Relaxed structures: I4/mmm Gd2BiO2(001) on R-3m NaTmS2(10-14)

2 cells of Gd2BiO2(001) on 1 of NaTmS2(10-14), with [010] along [1-210]; the film is strained by +2.3% and +0.4% in the plane and −0.6% along its normal. The learned potential PET-MAD placed the film on the substrate, for up to three pairs of terminations. DFT then relaxed up to 6 Å on each side of the interface, with the rest of the substrate held and the rest of the film rigid, and the same atoms of each slab alone.

The interface (4 Bi, 8 Gd, 7 Na, 8 O, 14 S and 7 Tm atoms), relaxed in r2SCAN+rVV10:
48
Lattice="3.896 0 0 0 7.9459 0 0 0 44.8" pbc="T T F"
S 1.951 6.443 6.978
Na 0.003 4.378 7.109
S 1.949 2.208 7.19
Tm 0.001 0.276 7.277
S 0 0.431 9.925
Tm 1.948 2.361 9.924
Na 1.947 6.289 9.918
S 3.895 4.237 10.016
S 1.948 2.413 12.693
Na 0 0.305 12.776
Tm 0 4.278 12.776
S 1.948 6.143 12.859
S 0 4.323 15.474
S 0 0.107 15.64
Na 1.948 2.215 15.557
Tm 1.948 6.188 15.557
Tm 0 0.152 18.338
Na 0 4.125 18.338
S 1.948 6.233 18.255
S 1.948 2.018 18.422
S 0 0.2 21.036
Tm 1.948 2.065 21.123
Na 1.948 6.059 21.093
S 0 3.936 21.204
Na 0 0.048 23.753
Tm 0 4.061 23.816
S 1.948 2.138 23.896
S 1.948 5.918 24.068
Gd 1.947 2.186 26.816
Gd 1.947 5.931 26.89
O 1.947 0.093 27.67
O 3.895 2.076 27.883
O 3.895 6.031 27.911
O 1.948 4.04 27.999
Gd 3.895 0.101 28.969
Gd 3.895 4.03 29.125
Bi 1.946 2.064 31.166
Bi 1.946 6.037 31.166
Gd 3.882 0.08 33.348
Gd 3.882 4.053 33.348
O 1.936 0.079 34.428
O 3.883 2.065 34.395
O 1.936 4.052 34.428
O 3.883 6.038 34.395
Gd 1.933 2.065 35.487
Gd 1.933 6.037 35.487
Bi 3.882 0.078 37.943
Bi 3.882 4.051 37.943

The slab of R-3m NaTmS2(10-14) alone (7 Na, 14 S and 7 Tm atoms), relaxed in r2SCAN+rVV10:
28
Lattice="3.896 0 0 0 7.9459 0 0 0 30.24" pbc="T T F"
S 1.951 6.443 6.543
Na 0.003 4.378 6.673
Tm 0.001 0.276 6.841
S 1.949 2.208 6.754
S 0 0.431 9.49
Tm 1.948 2.361 9.488
Na 1.947 6.289 9.482
S 3.895 4.237 9.581
Na 0 0.305 12.34
S 1.948 2.413 12.257
Tm 0 4.278 12.34
S 1.948 6.143 12.424
S 0 4.323 15.038
Na 1.948 2.215 15.122
Tm 1.948 6.188 15.122
S 0 0.107 15.205
S 1.948 6.233 17.819
Tm 0 0.152 17.903
Na 0 4.125 17.903
S 1.948 2.018 17.986
S 0 0.212 20.61
Tm 1.948 2.05 20.704
S 0 3.944 20.712
Na 1.948 6.072 20.726
Tm 3.896 4.092 23.299
S 1.948 2.2 23.403
Na 0 7.944 23.52
S 1.948 5.831 23.613

The strained slab of I4/mmm Gd2BiO2(001) alone (4 Bi, 8 Gd and 8 O atoms), relaxed in r2SCAN+rVV10:
20
Lattice="3.896 0 0 0 7.9459 0 0 0 24" pbc="T T F"
Gd 1.951 2.067 6.503
Gd 1.951 6.039 6.503
O 1.952 0.08 7.419
O 1.951 4.053 7.42
O 0.003 2.066 7.471
O 0.003 6.039 7.471
Gd 0.003 0.08 8.712
Gd 0.004 4.053 8.713
Bi 1.952 2.066 10.689
Bi 1.952 6.039 10.689
Gd 3.887 0.082 12.872
Gd 3.887 4.055 12.872
O 3.888 2.067 13.919
O 3.888 6.04 13.919
O 1.941 0.081 13.951
O 1.941 4.054 13.951
Gd 1.938 2.066 15.01
Gd 1.938 6.039 15.01
Bi 3.887 0.08 17.466
Bi 3.887 4.053 17.466

The interface (4 Bi, 8 Gd, 7 Na, 8 O, 14 S and 7 Tm atoms), relaxed in r2SCAN+rVV10:
48
Lattice="3.896 0 0 0 7.9459 0 0 0 44.8" pbc="T T F"
S 1.951 6.443 6.832
S 1.949 2.208 7.043
Na 0.003 4.378 6.962
Tm 0.001 0.276 7.13
S 0 0.431 9.779
Tm 1.948 2.361 9.777
Na 1.947 6.289 9.771
S 3.895 4.237 9.87
S 1.948 2.413 12.546
Na 0 0.305 12.629
Tm 0 4.278 12.629
S 1.948 6.143 12.713
S 0 4.323 15.327
Na 1.948 2.215 15.41
Tm 1.948 6.188 15.41
S 0 0.107 15.494
S 1.948 6.233 18.108
Tm 0 0.152 18.192
Na 0 4.125 18.192
S 1.948 2.018 18.275
S 0 0.205 20.896
Tm 1.948 2.062 20.991
S 0 3.941 21.035
Na 1.948 6.054 21.032
S 1.947 2.149 23.677
Tm 0 4.038 23.672
Na 0 7.913 23.722
S 1.948 5.8 24.008
Bi 3.892 0.38 26.956
Bi 3.889 3.598 26.96
Gd 1.941 6.012 29.414
Gd 1.941 2.003 29.5
O 1.941 4.034 30.523
O 3.889 5.995 30.509
O 1.941 0.003 30.554
O 3.889 2.015 30.629
Gd 3.889 0.008 31.675
Gd 3.889 4.028 31.654
Bi 1.94 2.013 33.823
Bi 1.94 5.986 33.823
Gd 3.883 0.028 35.846
Gd 3.883 4.001 35.846
O 3.885 2.017 37.047
O 3.885 5.99 37.047
O 1.938 0.029 37.083
O 1.938 4.002 37.083
Gd 1.937 2.017 37.978
Gd 1.937 5.99 37.978

The strained slab of I4/mmm Gd2BiO2(001) alone (4 Bi, 8 Gd and 8 O atoms), relaxed in r2SCAN+rVV10:
20
Lattice="3.896 0 0 0 7.9459 0 0 0 25.6" pbc="T T F"
Bi 3.891 0.539 7.227
Bi 3.893 3.74 7.298
Gd 1.943 5.932 9.794
Gd 1.943 1.983 9.858
O 1.944 3.992 10.91
O 3.892 5.951 10.876
O 1.944 7.91 10.883
O 3.892 1.981 10.985
Gd 3.892 3.981 12.04
Gd 3.892 7.92 12.024
Bi 1.945 1.965 14.168
Bi 1.945 5.938 14.168
Gd 3.888 3.953 16.191
Gd 3.888 7.925 16.191
O 3.89 1.968 17.391
O 1.943 3.953 17.428
O 3.89 5.941 17.391
O 1.943 7.926 17.428
Gd 1.942 1.968 18.323
Gd 1.942 5.941 18.323
